Relaxed surfaces of Pt3Ti (Pm-3m)

Miller indices refer to the conventional cell with roughly a = 3.9 Å. A slab's termination, or an adsorbate's site, needn't be the most stable one. Unless it was free, the lattice is the bulk crystal's, which may come from another functional.

A (111) slab (12 Pt and 4 Ti atoms), relaxed in RPBE:
16
Lattice="5.6161 0 0 2.8081 4.8637 0 0 0 21.5783" pbc="T T F"
Pt 1.434 0.828 7.334
Pt 4.182 0.828 7.334
Pt 2.808 3.207 7.334
Ti 5.616 3.242 7.508
Ti 2.808 1.621 9.418
Pt 5.616 1.616 9.654
Pt 4.208 4.056 9.654
Pt 7.024 4.056 9.654
Pt 2.808 0.005 11.925
Pt 1.408 2.429 11.925
Pt 4.208 2.429 11.925
Ti 0 0 12.16
Ti 5.616 3.242 14.07
Pt 1.374 0.793 14.245
Pt 4.242 0.793 14.245
Pt 2.808 3.278 14.245

A (111) slab with H added as an adsorbate (1 H, 36 Pt and 12 Ti atoms), relaxed in RPBE with the first 24 atoms held:
49
Lattice="8.4242 4.8637 0 0 9.7274 0 0 0 21.5783" pbc="T T F"
Pt 1.434 0.828 6.084
Pt 2.808 3.207 6.084
Pt 1.374 5.692 6.084
Pt 4.242 5.692 6.084
Pt 6.99 5.692 6.084
Pt 0 8.071 6.084
Pt 5.616 8.071 6.084
Pt 4.182 10.556 6.084
Pt 7.051 10.556 6.084
Ti 0 3.242 6.258
Ti 5.616 3.242 6.258
Ti 2.808 8.106 6.258
Ti 2.808 1.621 8.168
Ti 0 6.485 8.168
Ti 5.616 6.485 8.168
Pt 0 1.616 8.404
Pt 1.408 4.056 8.404
Pt 4.208 4.056 8.404
Pt 7.024 4.056 8.404
Pt 2.808 6.48 8.404
Pt 1.4 8.919 8.404
Pt 4.216 8.919 8.404
Pt 7.016 8.919 8.404
Pt 5.616 11.344 8.404
Pt 1.412 2.426 10.675
Pt 5.616 4.858 10.678
Pt 1.396 7.29 10.675
Pt 4.213 7.281 10.673
Pt 7.019 7.281 10.673
Pt 2.829 9.725 10.69
Pt 8.403 9.725 10.69
Pt 4.215 12.149 10.683
Pt 7.018 12.149 10.683
Ti 2.804 4.854 10.897
Ti 0.004 9.718 10.897
Ti 5.616 9.71 10.898
Ti 0.011 3.221 12.818
Ti 5.616 3.284 12.812
Ti 2.797 8.084 12.818
Pt 1.369 0.797 12.992
Pt 2.796 3.275 12.996
Pt 4.182 5.636 12.996
Pt 7.05 5.636 12.996
Pt 1.439 5.661 12.992
Pt 0.012 8.138 12.996
Pt 5.616 8.103 12.976
Pt 4.21 10.498 13.024
Pt 7.023 10.498 13.024
H 5.616 10.912 14.061

A (111) slab with H added as an adsorbate (1 H, 36 Pt and 12 Ti atoms), relaxed in RPBE with the first 24 atoms held:
49
Lattice="8.4242 4.8637 0 0 9.7274 0 0 0 21.5783" pbc="T T F"
Pt 1.434 0.828 6.084
Pt 2.808 3.207 6.084
Pt 1.374 5.692 6.084
Pt 4.242 5.692 6.084
Pt 6.99 5.692 6.084
Pt 0 8.071 6.084
Pt 5.616 8.071 6.084
Pt 4.182 10.556 6.084
Pt 7.051 10.556 6.084
Ti 0 3.242 6.258
Ti 5.616 3.242 6.258
Ti 2.808 8.106 6.258
Ti 2.808 1.621 8.168
Ti 0 6.485 8.168
Ti 5.616 6.485 8.168
Pt 0 1.616 8.404
Pt 1.408 4.056 8.404
Pt 4.208 4.056 8.404
Pt 7.024 4.056 8.404
Pt 2.808 6.48 8.404
Pt 1.4 8.919 8.404
Pt 4.216 8.919 8.404
Pt 7.016 8.919 8.404
Pt 5.616 11.344 8.404
Pt 1.404 2.425 10.682
Pt 4.209 2.43 10.679
Pt 0 4.867 10.679
Pt 5.622 4.867 10.682
Pt 1.398 7.299 10.682
Pt 4.215 7.294 10.679
Pt 7.02 7.288 10.682
Pt 2.802 9.731 10.682
Pt 7.026 12.163 10.682
Ti 0 0 10.886
Ti 2.808 4.864 10.896
Ti 5.616 9.727 10.896
Ti 5.585 3.225 12.812
Ti 0 3.278 12.812
Ti 2.839 8.088 12.812
Pt 1.392 0.804 13.02
Pt 2.81 3.279 12.995
Pt 1.435 5.654 12.995
Pt 4.179 5.658 12.995
Pt 7.032 5.668 13.02
Pt 0 8.12 13.02
Pt 5.614 8.143 12.995
Pt 4.245 10.522 12.995
Pt 6.989 10.518 12.995
H 0 0 14.018

A (111) slab with CO added as an adsorbate (1 C, 1 O, 36 Pt and 12 Ti atoms), relaxed in RPBE with the first 24 atoms held:
50
Lattice="8.4242 4.8637 0 0 9.7274 0 0 0 21.5783" pbc="T T F"
Pt 1.434 0.828 6.084
Pt 2.808 3.207 6.084
Pt 1.374 5.692 6.084
Pt 4.242 5.692 6.084
Pt 6.99 5.692 6.084
Pt 0 8.071 6.084
Pt 5.616 8.071 6.084
Pt 4.182 10.556 6.084
Pt 7.051 10.556 6.084
Ti 0 3.242 6.258
Ti 5.616 3.242 6.258
Ti 2.808 8.106 6.258
Ti 2.808 1.621 8.168
Ti 0 6.485 8.168
Ti 5.616 6.485 8.168
Pt 0 1.616 8.404
Pt 1.408 4.056 8.404
Pt 4.208 4.056 8.404
Pt 7.024 4.056 8.404
Pt 2.808 6.48 8.404
Pt 1.4 8.919 8.404
Pt 4.216 8.919 8.404
Pt 7.016 8.919 8.404
Pt 5.616 11.344 8.404
Pt 1.394 2.412 10.693
Pt 4.201 2.425 10.679
Pt 0 4.854 10.679
Pt 5.654 4.859 10.7
Pt 1.406 7.281 10.673
Pt 4.224 7.289 10.679
Pt 7.03 7.276 10.693
Pt 2.77 9.722 10.7
Pt 7.019 12.145 10.673
Ti 2.815 4.847 10.889
Ti 0 9.697 10.858
Ti 5.61 9.711 10.889
Ti 0 3.328 12.804
Ti 2.84 8.076 12.813
Ti 5.584 12.94 12.813
Pt 2.819 3.277 13.003
Pt 1.439 5.641 12.992
Pt 4.18 5.659 12.997
Pt 0 8.095 12.956
Pt 5.605 8.141 13.003
Pt 4.244 10.523 12.997
Pt 6.986 10.505 12.992
Pt 7.017 5.649 13.076
Pt 1.408 10.513 13.076
C 0 0.918 14.55
O 0 1.013 15.731

A (111) slab with CO added as an adsorbate (1 C, 1 O, 36 Pt and 12 Ti atoms), relaxed in RPBE with the first 24 atoms held:
50
Lattice="8.4242 4.8637 0 0 9.7274 0 0 0 21.5783" pbc="T T F"
Pt 1.434 0.828 6.084
Pt 2.808 3.207 6.084
Pt 1.374 5.692 6.084
Pt 4.242 5.692 6.084
Pt 6.99 5.692 6.084
Pt 0 8.071 6.084
Pt 5.616 8.071 6.084
Pt 4.182 10.556 6.084
Pt 7.051 10.556 6.084
Ti 0 3.242 6.258
Ti 5.616 3.242 6.258
Ti 2.808 8.106 6.258
Ti 2.808 1.621 8.168
Ti 0 6.485 8.168
Ti 5.616 6.485 8.168
Pt 0 1.616 8.404
Pt 1.408 4.056 8.404
Pt 4.208 4.056 8.404
Pt 7.024 4.056 8.404
Pt 2.808 6.48 8.404
Pt 1.4 8.919 8.404
Pt 4.216 8.919 8.404
Pt 7.016 8.919 8.404
Pt 5.616 11.344 8.404
Pt 1.361 2.377 10.742
Pt 4.179 2.413 10.663
Pt 0.016 4.849 10.679
Pt 5.601 4.866 10.668
Pt 1.398 7.278 10.672
Pt 4.208 7.317 10.678
Pt 7.002 7.299 10.672
Pt 2.739 9.718 10.742
Pt 7.015 12.145 10.668
Ti 8.389 4.843 10.841
Ti 2.804 4.858 10.883
Ti 5.609 9.726 10.883
Ti 5.607 3.237 12.807
Ti 2.845 8.072 12.821
Ti 8.414 8.155 12.821
Pt 7.043 5.652 12.948
Pt 8.417 13 12.948
Pt 2.858 3.31 12.987
Pt 1.447 5.665 12.995
Pt 4.188 5.688 12.978
Pt 5.63 8.147 12.995
Pt 4.296 10.547 12.987
Pt 7.019 10.511 12.978
Pt 1.475 0.851 13.201
C 1.414 0.818 15.067
O 1.352 0.782 16.223
